Relaxed structures from a DFT study of these cases:
- an O vacancy with added S near the interface of amorphous Al2O3 on amorphous In3GaZn2O8
- an O vacancy near the interface of amorphous Al2O3 on amorphous In3GaZn2O8

They can include metastable forms and reference structures, such as a clean host or a free molecule. Learned potentials proposed many of the starting structures, and made any amorphous part.

A periodic cell (Al52Ga10In30O157SZn20, charge +1, net moment 1 μB), relaxed in HSE06:
270
Lattice="11 0 0 0 11 0 0 0 26.1985" pbc="T T T"
O 0.35 10.096 0.193
In 8.296 3.5 0.318
O 7.522 9.444 0.256
In 2.565 3.777 0.618
O 5.558 7.133 0.595
Zn 6.879 0.194 0.818
Zn 3.559 0.372 0.754
O 9.248 5.168 1.004
Ga 5.747 5.255 1.045
In 3.491 7.461 1.082
O 1.341 7.73 1.146
In 9.373 9.115 1.107
O 5.973 3.186 1.151
O 3.871 5.219 1.412
In 0.102 6.038 1.392
Zn 0.053 2.468 1.567
O 9.184 2.272 1.706
O 3.276 9.701 1.729
O 3.308 2.066 1.903
Zn 1.337 9.721 1.931
O 1.042 4.017 2.257
O 9.443 7.496 2.425
O 5.856 0.13 2.471
O 0.865 0.83 2.547
O 8.855 10.524 2.59
Zn 8.464 5.719 2.691
In 5.346 2.14 2.799
O 6.523 5.658 2.771
O 3.96 7.293 3.133
Ga 2.354 1.551 3.436
Zn 4.148 5.201 3.401
Ga 10.342 0.132 3.476
Zn 8.882 2.736 3.527
In 4.306 9.494 3.535
O 0.591 6.542 3.613
O 0.247 9.47 3.614
O 7.161 1.989 3.958
O 9.445 4.521 4.022
Ga 10.209 7.753 4.114
O 4.72 3.531 4.225
O 6.152 8.963 4.229
In 7.283 10.72 4.167
O 3.573 0.408 4.276
In 0.656 4.48 4.295
Zn 2.354 7.135 4.262
O 10.016 1.487 4.622
In 6.446 6.931 4.576
O 1.774 2.604 4.831
O 2.685 5.304 4.826
O 8.551 7.162 5.033
O 2.996 8.741 5.19
Zn 1.219 9.495 5.333
In 6.363 2.915 5.639
O 8.816 10.181 5.627
O 6.87 5.019 5.697
O 10.857 8.138 5.89
Zn 4.374 0.546 6.034
O 6.42 0.547 6.037
In 8.977 5.042 6.046
In 3.185 3.821 6.085
O 0.113 4.878 6.288
O 5.24 7.01 6.315
Zn 1.18 1.58 6.429
In 9.104 1.058 6.491
O 4.585 2.409 6.646
O 8.156 2.992 6.802
In 8.891 8.437 6.848
O 1.286 10.67 6.81
Zn 0.422 6.611 7.027
In 3.938 8.343 7.086
Zn 5.874 5.494 7.314
O 10.64 1.895 7.476
O 9.385 6.469 7.648
O 4.354 10.365 7.622
O 2.148 2.834 7.653
O 1.851 7.826 7.803
O 7.227 8.832 8.043
O 4.227 4.726 8.125
In 6.466 10.844 8.05
Ga 0.961 9.515 8.161
O 8.375 0.638 8.494
In 3.984 2.613 8.711
O 10.224 9.225 8.774
In 7.816 2.822 8.904
O 6.895 4.856 8.945
O 5.95 1.806 8.999
In 0.375 2.96 8.994
Zn 8.702 5.648 9.248
O 4.4 8.143 9.254
O 9.539 3.9 9.738
Zn 2.423 7.636 9.721
O 1.865 9.732 9.776
In 6.603 8.248 9.921
In 3.981 10.209 9.852
In 4.963 5.194 10.041
O 3.268 1.164 10.06
O 1.89 3.631 10.243
O 6.075 10.273 10.22
In 9.241 0.174 10.312
Ga 10.189 8.151 10.302
O 10.858 1.397 10.409
O 0.61 7.024 10.435
O 8.568 7.253 10.43
Zn 1.482 0.437 10.665
O 4.605 3.331 10.844
Zn 5.988 1.75 10.996
O 8 1.825 10.975
O 3.277 6.308 10.961
O 6.069 6.559 11.13
In 1.446 5.334 11.298
Ga 2.979 2.694 11.561
O 9.917 9.529 11.595
In 9.38 3.091 11.927
O 3.626 9.499 12.037
Zn 7.902 6.452 12.142
In 4.516 7.542 12.194
O 2.008 1.305 12.331
O 0.016 4.31 12.384
O 7.986 4.589 12.636
O 6.211 8.664 12.636
O 5.162 1.282 12.684
Zn 5.396 10.405 12.833
O 2.593 4.112 12.86
O 9.96 1.453 13.303
Ga 9.927 8.877 13.381
Ga 0.763 1.199 13.648
O 8.613 7.58 13.571
In 2.369 9.175 13.648
O 0.572 8.016 13.749
Al 1.005 4.064 13.827
O 3.512 7.272 13.966
O 5.461 4.017 14.073
Zn 3.769 5.059 14.125
Ga 5.646 2.153 14.202
Al 7.272 4.249 14.23
O 7.466 2.465 14.468
O 1.203 10.67 14.515
In 7.022 8.543 14.557
O 1.091 2.612 14.74
O 6.262 10.459 14.678
S 9.681 4.529 14.812
O 1.483 5.385 14.83
O 9.374 9.911 14.849
In 8.998 1.189 15.196
Al 0.73 6.938 15.189
O 7.151 5.672 15.368
O 3.1 9.344 15.623
O 5.122 1.595 15.916
O 5.583 7.67 15.937
O 3.982 5.766 15.99
O 10.213 7.284 16.002
Al 3.646 7.626 15.952
Al 8.719 6.293 16.132
Al 1.807 10.429 16.25
Al 6.052 0.098 16.282
Al 9.749 8.98 16.344
O 2.879 3.487 16.423
O 1.933 7.092 16.445
Al 5.682 5.808 16.451
O 10.297 2.063 16.646
Al 1.192 2.594 16.562
Al 2.257 5.189 16.596
O 8.068 8.204 16.591
O 7.755 0.378 16.77
O 1.98 1.046 16.867
Al 4.412 2.869 16.996
O 0.264 9.71 16.958
O 0.51 4.251 17.131
O 5.675 4.133 17.239
O 5.473 9.846 17.382
Al 9.746 3.568 17.464
O 8.792 5.131 17.494
Al 6.454 8.238 17.495
O 7.996 2.838 17.86
O 3.934 7.755 17.909
O 6.562 6.383 17.971
Al 7.212 4.394 18.127
O 2.574 10.188 18.191
Al 7.876 1.181 18.355
O 2.465 5.301 18.388
Al 4.096 9.41 18.395
O 4.15 1.951 18.457
Al 2.477 1.065 18.711
Al 0.809 9.582 18.683
O 1.358 2.521 18.774
Al 2.674 6.95 18.879
Al 1.071 4.356 19.053
O 6.435 0.571 19.191
O 1.296 7.976 19.194
O 6.793 8.537 19.23
O 9.304 0.83 19.347
O 10.111 3.453 19.256
O 10.113 9.062 19.265
O 10.981 5.711 19.491
O 0.776 0.175 19.561
Al 10.843 1.823 19.558
Al 7.172 6.797 19.693
O 7.446 4.731 19.875
Al 10.633 7.409 19.924
Al 5.016 1.509 19.968
Al 9.383 5.02 20.021
O 8.878 6.793 20.034
O 4.511 9.368 20.161
Al 6.353 9.976 20.32
Al 9.451 10.317 20.272
O 3.307 0.836 20.41
O 3.414 6.769 20.492
O 1.835 4.272 20.849
O 5.849 2.832 20.941
O 5.901 6.393 20.875
O 7.947 10.194 21.088
O 0.417 1.882 21.278
Al 6.071 4.64 21.314
Al 4.785 7.755 21.28
O 5.529 0.362 21.415
Al 0.93 0.171 21.468
Al 3.751 10.45 21.514
Al 2.913 5.485 21.579
O 0.1 7.419 21.637
O 2.04 9.8 21.561
O 9.738 4.657 21.718
O 10.388 10.387 21.738
O 6.141 8.777 21.949
Al 1.367 3.085 22.062
O 4.324 4.571 22.19
Al 6.415 1.703 22.266
Al 1.662 8.133 22.384
Al 0.1 5.754 22.555
O 3.603 8.267 22.567
O 8.1 2.18 22.684
O 1.886 6.299 22.75
Al 7.534 9.518 22.663
O 7.127 4.788 22.821
Al 8.702 3.914 22.93
O 2.749 2.395 22.981
O 0.656 4.051 23.293
O 3.934 10.892 23.319
O 0.979 0.4 23.437
Al 10.436 9.972 23.435
Al 4.107 3.399 23.507
O 8.962 8.869 23.475
O 7.014 0.009 23.619
O 5.545 2.364 23.682
Al 2.608 0.863 23.879
O 10.025 5.944 23.933
O 0.719 8.78 23.866
O 4.996 6.42 24.066
Al 8.362 1.27 24.228
Al 6.534 5.728 24.23
Al 4.111 7.874 24.195
Al 5.364 10.767 24.362
Al 9.264 7.379 24.461
O 9.781 0.279 24.554
O 9.282 3.442 24.56
O 7.551 7.078 24.823
O 5.358 9.061 24.801
Al 10.998 3.966 24.906
Al 0.47 0.651 25.342
O 3.99 3.39 25.287
O 2.797 8.04 25.341
O 2.293 0.704 25.557
O 7.422 1.758 25.649
Al 5.66 2.582 25.598
O 6.572 4.579 25.576
Al 0.993 8.426 25.632
O 5.156 0.742 25.833
O 0.353 2.384 25.803
Al 6.528 8.173 25.8
O 10.223 7.827 25.861
O 1.024 4.965 25.96

A periodic cell (Al52Ga10In30O157SZn20), relaxed in HSE06:
270
Lattice="11 0 0 0 11 0 0 0 26.1985" pbc="T T T"
O 7.532 9.457 0.245
O 0.321 10.054 0.194
In 8.265 3.508 0.367
In 2.578 3.769 0.635
O 5.551 7.174 0.623
Zn 3.579 0.35 0.744
Zn 6.905 0.214 0.793
O 9.23 5.163 1.028
Ga 5.749 5.289 1.044
O 5.983 3.19 1.147
In 3.477 7.463 1.08
O 1.321 7.706 1.126
In 9.379 9.085 1.072
O 3.874 5.223 1.412
In 0.091 6.013 1.384
Zn 0.065 2.425 1.589
O 9.194 2.257 1.708
O 3.271 9.687 1.732
O 3.31 2.043 1.9
Zn 1.333 9.697 1.929
O 1.048 3.992 2.25
O 5.872 0.121 2.448
O 9.461 7.483 2.403
O 0.875 0.8 2.561
O 8.866 10.488 2.586
Zn 8.465 5.715 2.725
In 5.357 2.125 2.787
O 6.52 5.661 2.773
O 3.94 7.282 3.134
Ga 2.367 1.531 3.447
Zn 4.162 5.189 3.411
Ga 10.343 0.094 3.486
Zn 8.891 2.705 3.538
In 4.298 9.469 3.543
O 0.594 6.514 3.6
O 0.259 9.441 3.616
O 7.165 1.969 3.957
O 9.449 4.492 4.028
Ga 10.215 7.731 4.105
O 4.731 3.51 4.209
O 6.149 8.951 4.232
In 7.289 10.704 4.164
O 3.588 0.388 4.278
In 0.665 4.458 4.293
Zn 2.348 7.113 4.278
O 10.013 1.452 4.625
In 6.453 6.92 4.594
O 1.781 2.586 4.837
O 2.694 5.28 4.829
O 8.558 7.141 5.01
O 2.985 8.727 5.197
Zn 1.209 9.478 5.351
In 6.35 2.899 5.634
O 8.82 10.158 5.631
O 6.874 5.004 5.697
O 10.859 8.102 5.878
Zn 4.386 0.527 6.042
O 6.431 0.531 6.045
In 3.164 3.826 6.137
In 8.984 4.987 6.061
O 0.128 4.866 6.275
O 5.208 6.965 6.295
Zn 1.166 1.576 6.445
In 9.103 1.031 6.511
O 4.573 2.395 6.644
O 8.126 2.966 6.807
O 1.219 10.66 6.824
In 8.905 8.407 6.858
Zn 0.416 6.586 7.04
In 3.934 8.315 7.09
Zn 5.868 5.47 7.32
O 10.605 2.01 7.412
O 9.37 6.417 7.641
O 4.361 10.339 7.617
O 2.142 2.803 7.682
O 1.847 7.788 7.795
O 7.206 8.784 8.007
O 4.208 4.696 8.123
In 6.477 10.811 8.061
Ga 0.951 9.471 8.165
O 8.386 0.613 8.52
In 3.982 2.569 8.722
O 10.214 9.125 8.722
In 7.806 2.805 8.918
O 6.865 4.842 8.949
O 5.95 1.782 9.019
In 0.346 2.93 9.028
O 4.386 8.093 9.219
Zn 8.686 5.618 9.263
Zn 2.401 7.601 9.736
O 9.504 3.87 9.756
O 1.867 9.669 9.767
In 6.577 8.187 9.889
In 3.993 10.158 9.867
O 3.276 1.11 10.038
In 4.923 5.178 10.055
O 6.098 10.211 10.206
O 10.895 1.29 10.312
O 1.84 3.632 10.278
Ga 10.16 8.123 10.296
In 9.204 0.193 10.391
O 0.58 6.993 10.443
O 8.536 7.226 10.426
Zn 1.51 0.383 10.649
O 4.553 3.31 10.856
Zn 5.958 1.763 11.018
O 7.979 1.827 11.005
O 3.246 6.289 10.989
O 6.014 6.555 11.126
In 1.418 5.33 11.378
Ga 2.917 2.711 11.586
O 9.889 9.518 11.574
In 9.252 3.155 12.037
O 3.654 9.483 11.997
Zn 7.856 6.447 12.166
O 2.029 1.255 12.318
In 4.481 7.478 12.282
O 10.92 4.357 12.403
O 7.786 4.575 12.566
O 5.188 1.219 12.69
O 6.196 8.591 12.692
Zn 5.425 10.344 12.822
O 2.496 4.059 12.917
O 9.987 1.466 13.277
Ga 9.928 8.885 13.376
Ga 0.785 1.236 13.634
O 8.626 7.585 13.551
O 0.587 8.089 13.74
In 2.4 9.279 13.655
Al 0.78 4.111 13.92
O 3.428 7.457 14.011
Ga 5.75 2.031 14.214
O 5.503 3.885 14.175
Al 7.33 4.224 14.259
O 7.55 2.39 14.388
Zn 3.694 4.527 14.382
O 1.217 10.728 14.539
In 7.054 8.533 14.588
O 6.292 10.463 14.687
O 1.075 2.628 14.759
O 1.418 5.428 14.828
O 9.394 9.927 14.844
S 9.597 4.378 15.005
In 9.088 1.205 15.23
Al 0.759 7.013 15.175
O 7.16 5.673 15.403
O 3.125 9.415 15.672
O 3.981 5.799 15.927
Al 3.645 7.663 15.906
O 5.59 7.693 15.945
O 5.192 1.577 15.951
O 10.217 7.296 15.976
Al 8.772 6.231 16.154
Al 6.109 0.082 16.304
O 2.971 3.531 16.289
Al 9.754 8.994 16.345
Al 1.83 10.473 16.265
Al 5.672 5.842 16.446
O 1.939 7.126 16.457
Al 1.221 2.591 16.576
Al 2.245 5.234 16.59
O 8.078 8.247 16.608
O 7.811 0.382 16.778
O 10.39 1.992 16.752
O 2.083 1.087 16.858
O 0.282 9.734 16.95
Al 4.469 2.878 16.98
O 0.618 4.264 17.129
O 5.677 4.171 17.249
Al 9.775 3.631 17.312
O 5.502 9.856 17.407
Al 6.469 8.246 17.508
O 8.824 5.223 17.649
O 8.01 2.888 17.784
O 3.941 7.769 17.906
O 6.545 6.412 17.985
Al 7.22 4.434 18.128
O 2.585 10.225 18.216
Al 7.903 1.24 18.333
O 2.513 5.311 18.379
Al 4.098 9.421 18.376
O 4.176 2.013 18.464
Al 2.524 1.1 18.709
Al 0.82 9.609 18.675
O 1.413 2.54 18.765
Al 2.679 6.968 18.869
Al 1.085 4.374 19.022
O 6.456 0.629 19.168
O 10.158 3.489 19.157
O 1.311 8.011 19.198
O 6.801 8.557 19.246
O 10.116 9.092 19.245
O 9.302 0.877 19.352
O 0.768 0.198 19.543
Al 10.854 1.858 19.488
O 0.022 5.759 19.452
Al 7.178 6.815 19.701
O 7.427 4.752 19.88
Al 9.401 5.044 19.893
Al 10.634 7.439 19.903
Al 5.048 1.562 19.97
O 8.889 6.817 20.022
O 4.515 9.399 20.153
Al 9.455 10.354 20.247
Al 6.358 10.018 20.294
O 3.323 0.887 20.405
O 3.408 6.796 20.495
O 1.832 4.3 20.851
O 5.905 6.427 20.894
O 5.861 2.863 20.97
O 7.95 10.223 21.067
O 0.42 1.907 21.238
Al 6.098 4.667 21.318
Al 4.784 7.791 21.271
Al 0.927 0.199 21.434
O 5.547 0.399 21.391
Al 3.767 10.502 21.486
O 9.781 4.656 21.601
Al 2.908 5.511 21.583
O 0.087 7.459 21.622
O 2.054 9.838 21.554
O 10.39 10.406 21.718
Al 1.346 3.107 22.046
O 6.124 8.824 21.966
O 4.321 4.605 22.207
Al 6.465 1.722 22.289
Al 1.657 8.155 22.363
Al 0.056 5.765 22.479
O 3.585 8.258 22.569
Al 7.522 9.587 22.649
O 8.128 2.296 22.681
O 1.837 6.303 22.742
O 7.141 4.854 22.833
O 2.725 2.425 22.998
Al 8.784 4.096 22.953
O 0.596 4.047 23.29
O 3.947 10.923 23.291
O 0.974 0.421 23.422
Al 10.418 9.996 23.411
Al 4.104 3.414 23.503
O 8.941 8.905 23.462
O 7.01 0.091 23.575
O 5.546 2.393 23.687
O 9.789 5.892 23.751
O 0.706 8.802 23.85
Al 2.607 0.866 23.86
O 4.969 6.44 24.125
Al 8.48 1.469 24.235
Al 6.514 5.759 24.236
Al 4.102 7.907 24.197
Al 5.381 10.808 24.333
Al 9.213 7.382 24.398
O 9.79 0.311 24.548
O 9.309 3.366 24.582
O 7.518 7.115 24.829
O 5.343 9.103 24.804
Al 0.048 3.829 24.924
Al 0.489 0.593 25.332
O 3.983 3.392 25.292
O 2.781 8.048 25.34
O 2.309 0.613 25.535
O 7.431 1.786 25.646
Al 5.66 2.587 25.589
O 6.576 4.616 25.59
Al 0.978 8.403 25.607
O 5.165 0.757 25.825
O 0.41 2.311 25.831
O 10.22 7.764 25.792
Al 6.505 8.206 25.802
O 0.996 4.918 25.948

A periodic cell (Al52Ga10In30O158Zn20), relaxed in r2SCAN:
270
Lattice="11 0 0 0 11 0 0 0 26.1985" pbc="T T T"
O 7.556 9.443 0.244
O 0.376 10.086 0.182
In 8.236 3.502 0.381
In 2.531 3.74 0.607
O 5.548 7.104 0.561
Zn 3.597 0.361 0.783
Zn 7.002 0.222 0.86
O 9.252 5.174 0.94
Ga 5.722 5.223 1.04
In 3.491 7.444 1.099
In 9.421 9.13 1.103
O 5.965 3.168 1.153
O 1.354 7.738 1.165
O 3.844 5.203 1.397
In 0.116 6.027 1.425
Zn 0.035 2.449 1.609
O 9.167 2.254 1.709
O 3.283 9.681 1.709
O 3.287 2.067 1.885
Zn 1.348 9.748 1.95
O 1.025 4 2.266
O 5.856 0.121 2.424
O 9.442 7.481 2.389
O 8.839 10.577 2.522
O 0.849 0.803 2.55
O 6.539 5.619 2.72
Zn 8.464 5.727 2.655
In 5.306 2.124 2.82
O 3.996 7.261 3.149
Ga 2.326 1.565 3.431
Zn 4.112 5.198 3.395
Ga 10.295 0.118 3.528
Zn 8.869 2.788 3.522
In 4.32 9.505 3.525
O 0.583 6.53 3.606
O 0.208 9.453 3.578
O 7.162 2.016 3.92
O 9.445 4.563 4.003
Ga 10.19 7.735 4.092
In 7.266 10.739 4.134
O 3.622 0.46 4.21
O 4.702 3.558 4.223
O 6.173 8.954 4.199
In 0.64 4.459 4.332
Zn 2.342 7.147 4.257
In 6.391 6.906 4.534
O 10.066 1.58 4.583
O 1.79 2.609 4.847
O 2.642 5.32 4.807
O 8.527 7.166 4.989
O 2.973 8.774 5.126
Zn 1.179 9.489 5.302
O 8.917 10.234 5.464
In 6.36 2.917 5.635
O 6.837 5.032 5.67
O 10.849 8.126 5.862
Zn 4.32 0.556 6.008
O 6.386 0.564 5.97
In 3.217 3.893 6.11
In 8.946 5.082 6.051
O 5.154 6.987 6.266
In 9.135 1.107 6.431
Zn 1.239 1.553 6.425
O 0.088 4.846 6.355
O 4.568 2.399 6.635
O 8.203 3.039 6.766
In 8.873 8.484 6.762
O 1.404 10.649 6.768
In 3.887 8.372 7.049
Zn 0.382 6.614 7.069
Zn 5.87 5.539 7.304
O 10.72 1.68 7.555
O 2.136 2.87 7.643
O 9.357 6.532 7.644
O 4.303 10.413 7.615
O 1.795 7.852 7.794
O 7.14 8.891 7.834
In 6.407 10.91 8.013
O 4.2 4.728 8.079
Ga 0.958 9.572 8.158
O 8.327 0.676 8.352
In 3.975 2.607 8.701
O 10.193 9.34 8.785
In 7.819 2.857 8.883
In 0.376 3.06 8.881
O 6.89 4.892 8.911
O 5.929 1.832 9
O 4.331 8.139 9.205
Zn 8.694 5.702 9.273
O 9.583 3.962 9.676
Zn 2.386 7.602 9.688
In 6.534 8.232 9.688
O 1.824 9.766 9.803
In 3.939 10.237 9.855
In 4.926 5.209 10.012
In 9.262 0.104 10.123
O 3.204 1.208 10.085
O 6.038 10.237 10.225
O 1.835 3.655 10.289
Ga 10.192 8.21 10.309
O 10.798 1.496 10.436
O 0.561 7.015 10.381
O 8.528 7.383 10.35
Zn 1.404 0.474 10.68
O 8.027 1.74 10.86
O 4.61 3.344 10.861
Zn 6.052 1.852 11.009
O 3.212 6.303 10.978
O 6.034 6.614 11.053
In 1.332 5.351 11.332
Ga 2.968 2.7 11.527
O 10.081 9.571 11.63
In 9.595 2.872 11.76
Zn 7.735 6.973 12.113
In 4.495 7.57 12.139
O 3.686 9.555 12.066
O 7.812 3.995 12.278
O 1.983 1.333 12.357
O 10.98 4.268 12.557
O 5.339 1.318 12.731
O 6.246 8.596 12.708
Zn 5.527 10.417 12.716
O 2.665 4.117 12.905
O 8.251 5.273 12.959
O 9.956 1.363 13.344
Ga 10.019 8.985 13.405
O 8.686 7.744 13.624
Ga 0.757 1.158 13.681
In 2.399 9.171 13.651
Al 1.145 4.006 13.828
O 0.595 8.031 13.88
Zn 3.87 5.148 14.035
O 3.539 7.227 13.975
O 5.522 4.084 14.099
Al 7.295 4.348 14.14
Ga 5.795 2.201 14.246
In 7.085 8.619 14.607
O 1.242 10.659 14.568
O 7.601 2.651 14.679
O 6.321 10.527 14.677
O 1.021 2.593 14.781
O 1.267 5.315 14.928
O 9.434 9.945 14.943
In 9.01 1.136 15.235
Al 0.678 6.922 15.277
O 7.324 5.613 15.459
O 3.138 9.3 15.653
O 5.179 1.627 15.935
Al 3.67 7.579 15.936
O 5.634 7.622 15.943
O 4.008 5.721 15.981
O 10.13 7.177 16.098
Al 6.059 0.103 16.298
Al 1.847 10.387 16.282
O 2.881 3.446 16.43
Al 5.735 5.75 16.409
Al 9.787 8.959 16.388
Al 8.535 6.438 16.544
O 1.957 7.041 16.472
Al 1.201 2.548 16.582
Al 2.252 5.144 16.603
O 10.315 2.017 16.678
O 8.08 8.287 16.716
O 7.759 0.323 16.814
O 1.999 1.009 16.909
Al 4.42 2.855 17.024
O 0.32 9.632 16.996
O 0.527 4.18 17.206
O 5.684 4.132 17.294
O 5.455 9.837 17.381
Al 9.794 3.479 17.536
O 8.855 5.003 17.514
Al 6.416 8.254 17.52
O 8.015 2.744 17.917
O 6.762 6.378 17.891
O 4.005 7.704 17.934
Al 7.246 4.283 18.149
O 2.593 10.145 18.224
Al 7.887 1.093 18.406
O 2.513 5.248 18.401
Al 4.109 9.371 18.43
O 4.173 1.92 18.484
Al 0.849 9.538 18.729
Al 2.496 1.027 18.754
O 1.386 2.472 18.847
Al 2.724 6.897 18.896
Al 1.12 4.305 19.08
O 6.437 0.496 19.223
O 1.341 7.921 19.216
O 10.115 3.382 19.321
O 6.774 8.49 19.255
O 10.151 9.011 19.301
O 9.325 0.761 19.386
O 0.015 5.659 19.496
O 0.797 0.131 19.602
Al 10.861 1.766 19.613
Al 7.2 6.759 19.702
O 7.468 4.691 19.877
Al 10.677 7.356 19.94
Al 5.032 1.457 20.005
Al 9.414 4.969 20.026
O 8.911 6.751 19.997
O 4.519 9.312 20.191
Al 9.471 10.254 20.317
O 3.323 0.784 20.441
Al 6.357 9.923 20.366
O 3.43 6.725 20.524
O 5.909 6.337 20.846
O 1.844 4.238 20.883
O 5.883 2.767 20.962
O 7.96 10.134 21.115
O 0.415 1.842 21.331
Al 6.081 4.58 21.316
Al 4.808 7.699 21.317
O 5.534 0.295 21.441
Al 0.941 0.135 21.526
Al 2.926 5.447 21.611
O 2.034 9.751 21.566
Al 3.755 10.383 21.558
O 9.759 4.649 21.728
O 0.104 7.367 21.663
O 10.397 10.347 21.785
O 6.172 8.71 21.978
Al 1.373 3.048 22.1
O 4.345 4.524 22.179
Al 6.455 1.609 22.311
Al 1.671 8.104 22.412
O 8.134 2.163 22.649
Al 0.115 5.714 22.591
O 3.619 8.271 22.576
Al 7.541 9.5 22.714
O 7.144 4.776 22.812
O 1.904 6.269 22.784
Al 8.706 3.894 22.916
O 2.77 2.363 22.987
O 0.656 4.018 23.325
O 3.946 10.858 23.355
O 1.016 0.369 23.463
Al 4.13 3.367 23.51
O 8.971 8.836 23.52
Al 10.436 9.947 23.489
O 7.015 0.025 23.602
O 5.571 2.344 23.686
Al 2.639 0.849 23.918
O 0.729 8.749 23.878
O 10.013 5.859 23.978
O 5.005 6.407 23.981
Al 6.534 5.711 24.221
Al 4.138 7.865 24.206
Al 8.483 1.413 24.269
Al 5.393 10.753 24.395
O 9.264 3.324 24.542
Al 9.271 7.327 24.499
O 9.809 0.29 24.579
O 7.555 7.044 24.842
O 5.395 9.039 24.803
Al 10.962 3.985 24.937
O 3.99 3.376 25.28
O 2.814 8.023 25.336
Al 0.495 0.659 25.379
O 6.55 4.546 25.549
O 2.311 0.728 25.596
Al 5.655 2.555 25.605
Al 1.019 8.404 25.648
O 7.433 1.742 25.666
O 5.157 0.74 25.838
O 0.359 2.399 25.83
Al 6.556 8.164 25.828
O 10.255 7.798 25.864
O 1.021 4.99 25.954
